Relaxed structures: I4/mmm Sr3Ti2O7(001) on F-43m GaAs(110)

3 cells of Sr3Ti2O7(001) on 2 of GaAs(110), with [010] along [1-10]; the film is strained by +2.5% and −3.3% in the plane and +0.5% along its normal. The learned potential PET-MAD placed the film on the substrate, for up to three pairs of terminations. DFT then relaxed up to 6 Å on each side of the interface, with the rest of the substrate held and the rest of the film rigid, and the same atoms of each slab alone.

The interface (24 As, 24 Ga, 42 O, 18 Sr and 12 Ti atoms), relaxed in r2SCAN+rVV10:
120
Lattice="3.9949 0 0 0 11.2994 0 0 0 57.6" pbc="T T F"
As 3.987 1.229 7.277
As 3.987 6.878 7.277
Ga 1.99 2.421 7.946
Ga 1.99 8.071 7.946
Ga 3.994 0.015 9.43
Ga 3.994 5.665 9.43
As 1.995 4.246 9.53
As 1.995 9.896 9.53
As 3.994 1.387 11.496
Ga 1.997 2.811 11.528
As 3.994 7.037 11.496
Ga 1.997 8.46 11.528
Ga 0 0 13.509
As 1.998 4.237 13.509
Ga 0 5.65 13.509
As 1.998 9.887 13.509
As 0 1.412 15.507
Ga 1.998 2.825 15.507
As 0 7.062 15.507
Ga 1.998 8.475 15.507
Ga 0 0 17.504
As 1.998 4.237 17.504
Ga 0 5.65 17.504
As 1.998 9.887 17.504
As 0 1.412 19.502
Ga 1.998 2.825 19.502
As 0 7.062 19.502
Ga 1.998 8.475 19.502
Ga 0 0 21.499
As 1.998 4.237 21.499
Ga 0 5.65 21.499
As 1.998 9.887 21.499
As 0 1.412 23.497
Ga 1.998 2.825 23.497
As 0 7.062 23.497
Ga 1.998 8.475 23.497
Ga 0 5.598 25.441
As 1.998 4.186 25.513
As 1.999 9.93 25.458
Ga 0.001 0.048 25.574
As 0.002 7.109 27.374
Ga 1.999 8.522 27.424
Ga 1.999 2.723 27.5
As 0.001 1.324 27.718
Ga 0.007 5.317 28.933
As 1.994 9.664 29.503
As 2.005 4.13 29.576
Ga 3.992 11.026 29.809
O 3.99 0.319 31.611
Sr 1.976 1.935 32.19
O 0.025 3.943 32.348
Sr 1.991 5.67 32.371
O 0.019 7.398 32.351
Sr 2.029 9.372 32.429
O 0.068 9.503 34.031
O 2.057 0.04 34.102
O 0.091 1.877 34.103
Ti 3.969 3.799 34.147
Ti 0.002 7.525 34.179
Ti 3.939 0.049 34.322
O 2.043 3.787 34.259
O 2.037 7.58 34.284
O 0.062 5.679 34.436
O 0.006 0.016 36.144
Sr 1.982 2.019 36.188
Sr 2.01 5.662 36.189
O 0.015 7.682 36.238
Sr 1.99 9.356 36.216
O 0.016 3.703 36.25
Ti 0.007 0.032 38.196
O 2.004 0.032 38.166
O 0.006 1.915 38.167
Ti 0.007 3.798 38.196
O 2.004 3.798 38.166
O 0.006 5.682 38.167
Ti 0.007 7.565 38.196
O 2.004 7.564 38.166
O 0.006 9.448 38.167
Sr 2.004 1.915 39.978
Sr 2.004 5.682 39.978
Sr 2.004 9.448 39.978
O 0.007 0.032 40.16
O 0.007 3.799 40.16
O 0.007 7.565 40.16
O 2.004 1.915 42.464
O 2.004 5.681 42.464
O 2.004 9.448 42.464
Sr 0.007 0.031 42.645
Sr 0.007 3.798 42.645
Sr 0.007 7.564 42.645
Ti 2.004 1.915 44.428
Ti 2.004 5.681 44.428
Ti 2.004 9.448 44.428
O 2.004 0.032 44.455
O 0.007 1.915 44.458
O 2.004 3.798 44.455
O 0.007 5.681 44.458
O 2.004 7.564 44.455
O 0.007 9.448 44.458
Sr 0.012 0.031 46.389
O 2.002 1.916 46.401
Sr 0.012 3.798 46.389
O 2.002 5.682 46.401
Sr 0.012 7.564 46.389
O 2.002 9.449 46.401
O 1.984 0.031 48.361
Ti 2.022 1.916 48.412
O 3.99 1.916 48.38
O 1.984 3.797 48.361
Ti 2.022 5.683 48.412
O 3.99 5.682 48.38
O 1.984 7.564 48.361
Ti 2.022 9.449 48.412
O 3.99 9.448 48.38
Sr 0.019 0.034 50.131
Sr 0.019 3.801 50.131
Sr 0.019 7.567 50.131
O 1.997 1.914 50.325
O 1.997 5.68 50.325
O 1.997 9.447 50.325

The strained slab of I4/mmm Sr3Ti2O7(001) alone (42 O, 18 Sr and 12 Ti atoms), relaxed in r2SCAN+rVV10:
72
Lattice="3.9949 0 0 0 11.2994 0 0 0 32" pbc="T T F"
O 0.039 3.765 6.98
O 0.039 7.532 6.98
O 0.039 11.297 6.98
Sr 1.962 1.881 7.171
Sr 1.96 5.647 7.17
Sr 1.961 9.414 7.17
O 0.079 1.881 8.948
O 2.047 3.764 8.932
Ti 3.95 3.764 8.9
O 0.079 5.648 8.948
O 2.047 7.531 8.931
Ti 3.95 7.531 8.9
O 0.079 9.414 8.949
O 2.046 11.297 8.931
Ti 3.952 11.297 8.9
Sr 1.984 1.881 10.922
O 0.022 3.765 10.906
Sr 1.984 5.648 10.922
O 0.022 7.531 10.906
Sr 1.986 9.415 10.922
O 0.022 11.298 10.907
O 0.009 1.882 12.857
Ti 0.01 3.765 12.886
O 2.007 3.765 12.856
O 0.009 5.648 12.857
Ti 0.01 7.532 12.886
O 2.007 7.531 12.856
O 0.009 9.415 12.857
Ti 0.01 11.298 12.886
O 2.007 11.298 12.856
Sr 2.007 1.882 14.668
Sr 2.007 5.648 14.668
Sr 2.007 9.415 14.668
O 0.01 -0.001 14.85
O 0.01 3.765 14.85
O 0.01 7.532 14.85
O 2.007 1.882 17.154
O 2.007 5.648 17.154
O 2.007 9.415 17.154
Sr 0.01 3.765 17.336
Sr 0.01 7.531 17.336
Sr 0.01 11.298 17.336
O 0.01 1.881 19.149
Ti 2.007 1.882 19.118
O 2.007 3.765 19.146
O 0.01 5.648 19.149
Ti 2.007 5.648 19.118
O 2.007 7.531 19.146
O 0.01 9.415 19.149
Ti 2.007 9.415 19.118
O 2.007 11.298 19.146
O 2.005 1.883 21.092
Sr 0.015 3.764 21.079
O 2.005 5.649 21.092
Sr 0.015 7.531 21.079
O 2.005 9.416 21.092
Sr 0.015 11.297 21.079
Ti 2.025 1.883 23.102
O 3.993 1.883 23.07
O 1.987 3.764 23.052
Ti 2.025 5.65 23.102
O 3.993 5.649 23.07
O 1.987 7.53 23.052
Ti 2.025 9.416 23.102
O 3.993 9.415 23.07
O 1.987 11.297 23.052
Sr 0.022 0.001 24.821
Sr 0.022 3.768 24.821
Sr 0.022 7.534 24.821
O 2 1.881 25.015
O 2 5.647 25.015
O 2 9.414 25.015
